Relaxed structures from a DFT study of the fcc Cu(111) / Si-terminated fluorite CoSi2(111) junction

They can include metastable forms and reference structures, such as a clean host or a free molecule. Learned potentials proposed many of the starting structures, and made any amorphous part.

The stack (16 Co, 45 Cu and 32 Si atoms), relaxed in r2SCAN under constraints:
93
Lattice="7.5514 0 0 -3.7757 6.5397 0 0 0 34" pbc="T T F"
Cu 0 1.453 6.5
Cu 2.517 1.453 6.5
Cu 5.034 1.453 6.5
Cu -1.259 3.633 6.5
Cu 1.259 3.633 6.5
Cu 3.776 3.633 6.5
Cu -2.517 5.813 6.5
Cu 0 5.813 6.5
Cu 2.517 5.813 6.5
Cu 1.259 0.727 8.571
Cu 3.776 0.727 8.571
Cu 6.293 0.727 8.571
Cu 0 2.907 8.571
Cu 2.517 2.907 8.571
Cu 5.034 2.907 8.571
Cu -1.259 5.086 8.571
Cu 1.259 5.086 8.571
Cu 3.776 5.086 8.571
Cu -1.252 2.171 10.611
Cu 3.769 2.171 10.611
Cu -2.517 4.362 10.612
Cu 0.007 4.358 10.628
Cu 2.509 4.358 10.628
Cu 1.258 6.524 10.628
Cu 1.258 2.172 10.667
Cu -3.773 6.537 10.667
Cu -1.262 6.537 10.667
Cu 5.034 1.416 12.628
Cu -1.238 3.632 12.629
Cu 3.754 3.632 12.629
Cu 1.258 3.643 12.734
Cu 0.019 5.789 12.737
Cu 2.497 5.789 12.736
Cu 0 1.441 12.765
Cu 2.516 1.441 12.765
Cu -2.518 5.8 12.768
Cu 5.034 2.895 14.535
Cu 3.824 0.708 14.77
Cu 6.243 0.708 14.769
Cu -0.016 2.944 14.774
Cu 2.532 2.944 14.774
Cu -1.228 5.037 14.777
Cu 3.744 5.037 14.777
Cu 1.258 0.716 14.948
Cu 1.258 5.08 15.481
Si -0.701 6.218 16.746
Si 3.215 6.218 16.747
Si 1.257 2.83 16.75
Si 5.033 2.911 16.759
Co 5.033 0.71 17.262
Co -0.616 4.006 17.269
Co 3.13 4.006 17.269
Co 1.257 0.728 17.486
Si -0.649 1.826 18.138
Si 3.163 1.826 18.138
Si -2.518 5.068 18.139
Si 1.257 5.087 18.138
Si 5.034 0.725 19.625
Si -0.63 3.996 19.628
Si 3.145 3.996 19.628
Si 1.258 0.725 19.729
Co -0.645 1.822 20.403
Co 3.161 1.822 20.403
Co -2.518 5.066 20.405
Co 1.258 5.085 20.386
Si 1.258 2.909 21.161
Si 5.034 2.903 21.17
Si -0.626 6.171 21.161
Si 3.142 6.171 21.161
Si -0.63 1.818 22.706
Si 3.146 1.818 22.706
Si -2.518 5.088 22.706
Si 1.258 5.088 22.706
Co 1.258 2.908 23.464
Co 5.034 2.908 23.464
Co -0.63 6.178 23.464
Co 3.146 6.178 23.464
Si 1.258 0.728 24.221
Si 5.034 0.728 24.221
Si -0.63 3.998 24.221
Si 3.146 3.998 24.221
Si 1.258 2.908 25.765
Si 5.034 2.908 25.765
Si -0.63 6.178 25.765
Si 3.146 6.178 25.765
Co 1.258 0.728 26.522
Co 5.034 0.728 26.522
Co -0.63 3.998 26.522
Co 3.146 3.998 26.522
Si -0.63 1.818 27.28
Si 3.146 1.818 27.28
Si -2.518 5.088 27.28
Si 1.258 5.088 27.28

The stack (16 Co, 45 Cu and 32 Si atoms), relaxed in r2SCAN under constraints:
93
Lattice="7.5514 0 0 -3.7757 6.5397 0 0 0 34" pbc="T T F"
Cu 0 1.453 6.5
Cu 2.517 1.453 6.5
Cu 5.034 1.453 6.5
Cu -1.259 3.633 6.5
Cu 1.259 3.633 6.5
Cu 3.776 3.633 6.5
Cu -2.517 5.813 6.5
Cu 0 5.813 6.5
Cu 2.517 5.813 6.5
Cu 1.259 0.727 8.571
Cu 3.776 0.727 8.571
Cu 6.293 0.727 8.571
Cu 0 2.907 8.571
Cu 2.517 2.907 8.571
Cu 5.034 2.907 8.571
Cu -1.259 5.086 8.571
Cu 1.259 5.086 8.571
Cu 3.776 5.086 8.571
Cu 1.264 2.173 10.631
Cu 3.776 2.179 10.645
Cu 6.288 2.173 10.631
Cu 0.001 4.362 10.63
Cu 2.528 4.362 10.628
Cu 5.024 4.362 10.629
Cu -1.261 6.533 10.646
Cu 1.262 6.533 10.645
Cu 3.776 6.522 10.628
Cu 0.001 1.41 12.658
Cu 2.539 1.432 12.722
Cu 5.014 1.431 12.719
Cu -1.285 3.639 12.657
Cu 1.287 3.639 12.658
Cu 3.776 3.632 12.746
Cu -2.525 5.797 12.747
Cu 0.001 5.825 12.718
Cu 2.526 5.796 12.746
Cu 0 2.898 14.555
Cu 1.28 0.755 14.774
Cu 6.276 0.755 14.769
Cu 2.499 2.865 14.774
Cu 5.055 2.865 14.768
Cu -1.216 5.082 14.77
Cu 1.22 5.08 14.772
Cu 3.778 5.08 14.939
Cu 3.78 0.721 15.422
Si 3.786 2.979 16.745
Si -1.94 6.138 16.748
Si 1.964 6.136 16.745
Si 0.014 2.907 16.77
Co 1.915 1.807 17.266
Co 5.661 1.808 17.262
Co 0.012 5.106 17.265
Co 3.788 5.086 17.473
Si 0.011 0.745 18.135
Si 3.789 0.73 18.13
Si -1.861 3.988 18.134
Si 1.885 3.989 18.136
Si 1.902 1.819 19.625
Si 5.674 1.819 19.624
Si 0.012 5.093 19.624
Si 3.788 5.092 19.72
Co 3.788 0.733 20.382
Co 0.012 0.75 20.398
Co -1.861 3.994 20.398
Co 1.885 3.994 20.398
Si 0.012 2.913 21.164
Si 3.788 2.909 21.156
Si -1.872 6.185 21.155
Si 1.896 6.185 21.155
Si 0.013 0.731 22.7
Si 3.789 0.731 22.7
Si -1.875 4.001 22.7
Si 1.901 4.001 22.7
Co 0.013 2.911 23.458
Co 3.789 2.911 23.458
Co -1.875 6.18 23.458
Co 1.901 6.18 23.458
Si 1.901 1.821 24.215
Si 5.676 1.821 24.215
Si 0.013 5.091 24.215
Si 3.789 5.091 24.215
Si 0.013 2.911 25.759
Si 3.789 2.911 25.759
Si -1.875 6.18 25.759
Si 1.901 6.18 25.759
Co 1.901 1.821 26.516
Co 5.676 1.821 26.516
Co 0.013 5.091 26.516
Co 3.789 5.091 26.516
Si 0.013 0.731 27.274
Si 3.789 0.731 27.274
Si -1.875 4.001 27.274
Si 1.901 4.001 27.274

The stack (16 Co, 45 Cu and 32 Si atoms), relaxed in r2SCAN under constraints:
93
Lattice="7.5514 0 0 -3.7757 6.5397 0 0 0 34" pbc="T T F"
Cu 0 1.453 6.5
Cu 2.517 1.453 6.5
Cu 5.034 1.453 6.5
Cu -1.259 3.633 6.5
Cu 1.259 3.633 6.5
Cu 3.776 3.633 6.5
Cu -2.517 5.813 6.5
Cu 0 5.813 6.5
Cu 2.517 5.813 6.5
Cu 1.259 0.727 8.571
Cu 3.776 0.727 8.571
Cu 6.293 0.727 8.571
Cu 0 2.907 8.571
Cu 2.517 2.907 8.571
Cu 5.034 2.907 8.571
Cu -1.259 5.086 8.571
Cu 1.259 5.086 8.571
Cu 3.776 5.086 8.571
Cu -1.249 2.178 10.607
Cu 1.26 2.177 10.646
Cu 3.77 2.178 10.607
Cu 0.005 4.35 10.644
Cu 2.516 4.35 10.644
Cu 1.26 6.524 10.606
Cu -2.516 4.358 10.655
Cu -3.771 6.532 10.655
Cu -1.26 6.532 10.654
Cu 5.038 1.437 12.588
Cu 0.016 1.455 12.707
Cu 2.508 1.455 12.706
Cu -1.234 3.62 12.708
Cu 3.758 3.62 12.708
Cu 0.011 5.78 12.704
Cu 2.513 5.78 12.706
Cu 1.262 3.618 12.763
Cu -2.514 5.798 12.79
Cu 3.821 0.736 14.632
Cu 6.258 0.736 14.634
Cu 5.039 2.845 14.636
Cu 1.264 0.736 14.873
Cu 0.001 2.89 14.897
Cu 2.525 2.89 14.893
Cu -1.234 5.06 14.873
Cu 1.263 5.074 14.885
Cu 3.761 5.06 14.874
Si 3.08 0.315 16.707
Si 7.01 0.315 16.707
Si 5.045 3.716 16.706
Si 1.269 3.629 16.825
Co 5.045 1.446 17.131
Co 1.269 1.459 17.349
Co -0.61 4.712 17.348
Co 3.149 4.712 17.349
Si -0.649 2.519 18.097
Si 3.188 2.519 18.097
Si -2.506 5.807 18.146
Si 1.27 5.841 18.097
Si 1.27 1.449 19.647
Si 5.046 1.445 19.569
Si -0.614 4.712 19.646
Si 3.155 4.712 19.647
Co -0.633 2.524 20.366
Co 3.173 2.524 20.367
Co -2.505 5.803 20.393
Co 1.27 5.821 20.367
Si 3.161 0.354 21.139
Si 6.932 0.354 21.139
Si 1.27 3.622 21.129
Si 5.046 3.62 21.139
Si -0.616 2.537 22.68
Si 3.16 2.537 22.68
Si -2.504 5.807 22.68
Si 1.272 5.807 22.68
Co 3.16 0.358 23.437
Co 6.936 0.358 23.437
Co 1.272 3.627 23.437
Co 5.048 3.627 23.437
Si 1.272 1.447 24.195
Si 5.048 1.447 24.195
Si -0.616 4.717 24.195
Si 3.16 4.717 24.195
Si 3.16 0.358 25.738
Si 6.936 0.358 25.738
Si 1.272 3.627 25.738
Si 5.048 3.627 25.738
Co 1.272 1.447 26.496
Co 5.048 1.447 26.496
Co -0.616 4.717 26.496
Co 3.16 4.717 26.496
Si -0.616 2.537 27.253
Si 3.16 2.537 27.253
Si -2.504 5.807 27.253
Si 1.272 5.807 27.253

The stack (16 Co, 45 Cu and 32 Si atoms), relaxed in r2SCAN under constraints:
93
Lattice="7.5514 0 0 -3.7757 6.5397 0 0 0 34" pbc="T T F"
Cu 0 1.453 6.5
Cu 2.517 1.453 6.5
Cu 5.034 1.453 6.5
Cu -1.259 3.633 6.5
Cu 1.259 3.633 6.5
Cu 3.776 3.633 6.5
Cu -2.517 5.813 6.5
Cu 0 5.813 6.5
Cu 2.517 5.813 6.5
Cu 1.259 0.727 8.571
Cu 3.776 0.727 8.571
Cu 6.293 0.727 8.571
Cu 0 2.907 8.571
Cu 2.517 2.907 8.571
Cu 5.034 2.907 8.571
Cu -1.259 5.086 8.571
Cu 1.259 5.086 8.571
Cu 3.776 5.086 8.571
Cu 3.775 2.163 10.631
Cu 6.295 2.163 10.632
Cu 0.009 4.357 10.634
Cu 2.509 4.356 10.633
Cu 5.035 4.353 10.619
Cu -1.25 6.538 10.635
Cu 1.259 6.531 10.626
Cu 3.77 6.538 10.635
Cu 1.26 2.173 10.665
Cu 5.037 1.413 12.712
Cu -1.227 3.6 12.662
Cu 3.747 3.599 12.659
Cu -2.514 5.828 12.665
Cu 0.023 5.807 12.724
Cu 2.498 5.808 12.72
Cu 0.009 1.439 12.753
Cu 2.512 1.437 12.754
Cu 1.259 3.61 12.757
Cu 5.034 4.336 14.563
Cu 3.82 2.157 14.768
Cu 6.256 2.16 14.771
Cu -0.017 4.378 14.79
Cu 2.539 4.378 14.778
Cu -1.236 6.483 14.792
Cu 3.761 6.483 14.783
Cu 1.263 2.162 14.95
Cu 1.267 6.527 15.436
Si -0.537 1.138 16.747
Si 3.103 1.135 16.754
Si 1.281 4.297 16.76
Si -2.487 4.377 16.777
Co 5.058 2.171 17.266
Co -0.589 5.469 17.283
Co 3.156 5.468 17.274
Co 1.283 2.19 17.485
Si 5.061 0.011 18.14
Si -0.621 3.286 18.145
Si 3.188 3.287 18.143
Si -2.494 6.532 18.147
Si 5.059 2.185 19.631
Si -0.602 5.459 19.638
Si 3.17 5.458 19.635
Si 1.284 2.187 19.731
Co 5.061 0.007 20.393
Co -0.619 3.283 20.409
Co 3.187 3.284 20.408
Co -2.492 6.528 20.411
Si -0.607 1.094 21.167
Si 3.176 1.093 21.167
Si -2.492 4.365 21.176
Si 1.284 4.37 21.167
Si 1.285 0.011 22.713
Si 5.061 0.011 22.713
Si -0.602 3.281 22.713
Si 3.173 3.281 22.713
Co -0.602 1.101 23.47
Co 3.173 1.101 23.47
Co -2.49 4.371 23.47
Co 1.285 4.371 23.47
Si 1.285 2.191 24.227
Si 5.061 2.191 24.227
Si -0.602 5.461 24.227
Si 3.173 5.461 24.227
Si -0.602 1.101 25.771
Si 3.173 1.101 25.771
Si -2.49 4.371 25.771
Si 1.285 4.371 25.771
Co 1.285 2.191 26.529
Co 5.061 2.191 26.529
Co -0.602 5.461 26.529
Co 3.173 5.461 26.529
Si 1.285 0.011 27.286
Si 5.061 0.011 27.286
Si -0.602 3.281 27.286
Si 3.173 3.281 27.286

The stack (16 Co, 45 Cu and 32 Si atoms), relaxed in r2SCAN under constraints:
93
Lattice="7.5514 0 0 -3.7757 6.5397 0 0 0 34" pbc="T T F"
Cu 0 1.453 6.5
Cu 2.517 1.453 6.5
Cu 5.034 1.453 6.5
Cu -1.259 3.633 6.5
Cu 1.259 3.633 6.5
Cu 3.776 3.633 6.5
Cu -2.517 5.813 6.5
Cu 0 5.813 6.5
Cu 2.517 5.813 6.5
Cu 1.259 0.727 8.571
Cu 3.776 0.727 8.571
Cu 6.293 0.727 8.571
Cu 0 2.907 8.571
Cu 2.517 2.907 8.571
Cu 5.034 2.907 8.571
Cu -1.259 5.086 8.571
Cu 1.259 5.086 8.571
Cu 3.776 5.086 8.571
Cu 3.769 2.171 10.618
Cu 6.296 2.171 10.618
Cu 0.01 4.36 10.631
Cu 2.504 4.36 10.631
Cu 5.032 4.361 10.621
Cu 1.257 6.519 10.629
Cu 1.257 2.18 10.651
Cu -1.255 6.53 10.651
Cu 3.769 6.53 10.65
Cu 5.03 1.409 12.647
Cu 0.014 1.429 12.72
Cu 2.496 1.428 12.72
Cu -1.237 3.634 12.651
Cu 3.747 3.633 12.652
Cu -2.521 5.819 12.723
Cu 1.256 3.623 12.764
Cu 0 5.794 12.761
Cu 2.51 5.793 12.761
Cu 3.807 2.187 14.638
Cu 6.248 2.187 14.635
Cu 5.028 4.303 14.647
Cu 1.251 2.179 14.878
Cu -0.013 4.339 14.902
Cu 2.518 4.34 14.909
Cu -1.254 6.521 14.879
Cu 1.254 6.532 14.88
Cu 3.758 6.522 14.878
Si -0.569 1.795 16.712
Si 3.054 1.795 16.711
Si -2.533 5.194 16.709
Si 1.242 5.109 16.826
Co 5.018 2.925 17.132
Co 1.242 2.941 17.345
Co 3.12 6.191 17.347
Co -0.636 6.191 17.35
Si 1.242 0.748 18.147
Si 5.018 0.782 18.099
Si -0.677 4 18.099
Si 3.161 3.999 18.099
Si 1.24 2.932 19.647
Si 5.017 2.927 19.571
Si -0.644 6.195 19.649
Si 3.125 6.195 19.648
Co 1.24 0.747 20.393
Co 5.016 0.765 20.368
Co -0.663 4.007 20.367
Co 3.144 4.007 20.367
Si -0.65 1.838 21.14
Si 3.13 1.838 21.14
Si -2.535 5.104 21.14
Si 1.24 5.106 21.13
Si 1.24 0.754 22.681
Si 5.015 0.754 22.681
Si -0.648 4.024 22.681
Si 3.127 4.024 22.681
Co -0.648 1.844 23.438
Co 3.127 1.844 23.438
Co -2.536 5.114 23.438
Co 1.24 5.114 23.438
Si 1.24 2.934 24.195
Si 5.015 2.934 24.195
Si -0.648 6.204 24.195
Si 3.127 6.204 24.195
Si -0.648 1.844 25.739
Si 3.127 1.844 25.739
Si -2.536 5.114 25.739
Si 1.24 5.114 25.739
Co 1.24 2.934 26.497
Co 5.015 2.934 26.497
Co -0.648 6.204 26.497
Co 3.127 6.204 26.497
Si 1.24 0.754 27.254
Si 5.015 0.754 27.254
Si -0.648 4.024 27.254
Si 3.127 4.024 27.254

The stack (16 Co, 44 Cu and 32 Si atoms), relaxed in r2SCAN under constraints:
92
Lattice="7.5514 0 0 -3.7757 6.5397 0 0 0 34" pbc="T T F"
Cu 0 1.453 6.5
Cu 2.517 1.453 6.5
Cu 5.034 1.453 6.5
Cu -1.259 3.633 6.5
Cu 1.259 3.633 6.5
Cu 3.776 3.633 6.5
Cu -2.517 5.813 6.5
Cu 0 5.813 6.5
Cu 2.517 5.813 6.5
Cu 1.259 0.727 8.571
Cu 3.776 0.727 8.571
Cu 6.293 0.727 8.571
Cu 0 2.907 8.571
Cu 2.517 2.907 8.571
Cu 5.034 2.907 8.571
Cu -1.259 5.086 8.571
Cu 1.259 5.086 8.571
Cu 3.776 5.086 8.571
Cu 1.259 2.173 10.645
Cu 3.775 2.171 10.611
Cu 6.295 2.171 10.612
Cu 0.003 4.353 10.641
Cu 2.515 4.353 10.641
Cu 5.035 4.353 10.613
Cu -1.259 6.533 10.645
Cu 1.259 6.527 10.639
Cu 3.778 6.533 10.645
Cu 0 1.438 12.712
Cu 2.52 1.438 12.712
Cu 5.036 1.455 12.655
Cu -1.277 3.604 12.663
Cu 1.26 3.637 12.739
Cu 3.796 3.604 12.662
Cu -2.516 5.793 12.715
Cu 0.018 5.786 12.74
Cu 2.501 5.786 12.74
Cu 3.841 0.771 14.71
Cu 6.232 0.772 14.711
Cu -0.074 2.918 14.718
Cu 2.596 2.918 14.716
Cu -1.277 4.986 14.72
Cu 3.799 4.985 14.718
Cu 1.261 0.711 14.85
Cu 1.261 5.076 15.202
Si 5.04 2.91 16.251
Si 1.264 2.823 16.633
Si -0.697 6.215 16.625
Si 3.225 6.215 16.624
Co 5.04 0.733 17.063
Co -0.632 3.988 17.072
Co 3.16 3.988 17.071
Co 1.264 0.723 17.371
Si 1.265 5.082 17.939
Si -0.672 1.838 17.969
Si 3.201 1.838 17.969
Si -2.512 5.027 17.971
Si 5.04 0.724 19.441
Si -0.628 3.987 19.445
Si 3.157 3.987 19.444
Si 1.265 0.718 19.586
Co -0.642 1.817 20.237
Co 3.171 1.817 20.237
Co -2.511 5.056 20.239
Co 1.265 5.078 20.195
Si 1.265 2.907 20.985
Si 5.041 2.897 21
Si -0.614 6.161 20.985
Si 3.144 6.161 20.985
Si -0.622 1.811 22.531
Si 3.153 1.811 22.531
Si -2.51 5.081 22.531
Si 1.266 5.081 22.531
Co 1.266 2.901 23.289
Co 5.041 2.901 23.289
Co -0.622 6.171 23.289
Co 3.153 6.171 23.289
Si 1.266 0.721 24.046
Si 5.041 0.721 24.046
Si -0.622 3.991 24.046
Si 3.153 3.991 24.046
Si 1.266 2.901 25.59
Si 5.041 2.901 25.59
Si -0.622 6.171 25.59
Si 3.153 6.171 25.59
Co 1.266 0.721 26.347
Co 5.041 0.721 26.347
Co -0.622 3.991 26.347
Co 3.153 3.991 26.347
Si -0.622 1.811 27.105
Si 3.153 1.811 27.105
Si -2.51 5.081 27.105
Si 1.266 5.081 27.105

One of the parted halves (45 Cu atoms), relaxed in r2SCAN with the first 18 atoms held:
45
Lattice="7.5514 0 0 -3.7757 6.5397 0 0 0 34" pbc="T T F"
Cu 0 1.453 6.5
Cu 2.517 1.453 6.5
Cu 5.034 1.453 6.5
Cu -1.259 3.633 6.5
Cu 1.259 3.633 6.5
Cu 3.776 3.633 6.5
Cu -2.517 5.813 6.5
Cu 0 5.813 6.5
Cu 2.517 5.813 6.5
Cu 1.259 0.727 8.571
Cu 3.776 0.727 8.571
Cu 6.293 0.727 8.571
Cu 0 2.907 8.571
Cu 2.517 2.907 8.571
Cu 5.034 2.907 8.571
Cu -1.259 5.086 8.571
Cu 1.259 5.086 8.571
Cu 3.776 5.086 8.571
Cu 1.257 2.177 10.639
Cu 3.776 2.177 10.638
Cu 6.291 2.176 10.639
Cu 0 4.356 10.639
Cu 2.517 4.357 10.638
Cu 5.034 4.357 10.639
Cu -1.259 6.537 10.639
Cu 1.257 6.536 10.638
Cu 3.775 6.537 10.638
Cu 0 1.445 12.706
Cu 2.516 1.447 12.707
Cu 5.033 1.445 12.706
Cu -1.259 3.625 12.706
Cu 1.259 3.627 12.706
Cu 3.776 3.626 12.706
Cu -2.517 5.806 12.705
Cu -0.001 5.806 12.706
Cu 2.517 5.806 12.706
Cu 1.259 0.726 14.76
Cu 3.775 0.723 14.761
Cu 6.292 0.725 14.759
Cu 0.001 2.905 14.759
Cu 2.517 2.906 14.761
Cu 5.034 2.905 14.759
Cu -1.258 5.085 14.759
Cu 1.258 5.084 14.761
Cu 3.776 5.084 14.758

One of the parted halves (16 Co and 32 Si atoms), relaxed in r2SCAN with the first 24 atoms held:
48
Lattice="7.5514 0 0 -3.7757 6.5397 0 0 0 34" pbc="T T F"
Si -0.616 2.537 22.68
Si 3.16 2.537 22.68
Si -2.504 5.807 22.68
Si 1.272 5.807 22.68
Co 3.16 0.358 23.437
Co 6.936 0.358 23.437
Co 1.272 3.627 23.437
Co 5.048 3.627 23.437
Si 1.272 1.447 24.195
Si 5.048 1.447 24.195
Si -0.616 4.717 24.195
Si 3.16 4.717 24.195
Si 3.16 0.358 25.738
Si 6.936 0.358 25.738
Si 1.272 3.627 25.738
Si 5.048 3.627 25.738
Co 1.272 1.447 26.496
Co 5.048 1.447 26.496
Co -0.616 4.717 26.496
Co 3.16 4.717 26.496
Si -0.616 2.537 27.253
Si 3.16 2.537 27.253
Si -2.504 5.807 27.253
Si 1.272 5.807 27.253
Si 3.159 0.341 16.705
Si 6.935 0.341 16.704
Si 1.271 3.611 16.705
Si 5.047 3.612 16.704
Co 1.271 1.427 17.345
Co 5.047 1.427 17.343
Co -0.616 4.697 17.345
Co 3.159 4.696 17.344
Si -0.616 2.516 18.086
Si 3.16 2.516 18.086
Si -2.504 5.786 18.086
Si 1.271 5.786 18.086
Si 1.272 1.434 19.626
Si 5.048 1.434 19.625
Si -0.616 4.704 19.626
Si 3.16 4.703 19.626
Co -0.616 2.523 20.388
Co 3.16 2.522 20.388
Co -2.504 5.793 20.388
Co 1.272 5.793 20.388
Si 3.16 0.341 21.123
Si 6.935 0.341 21.124
Si 1.272 3.611 21.123
Si 5.048 3.611 21.123
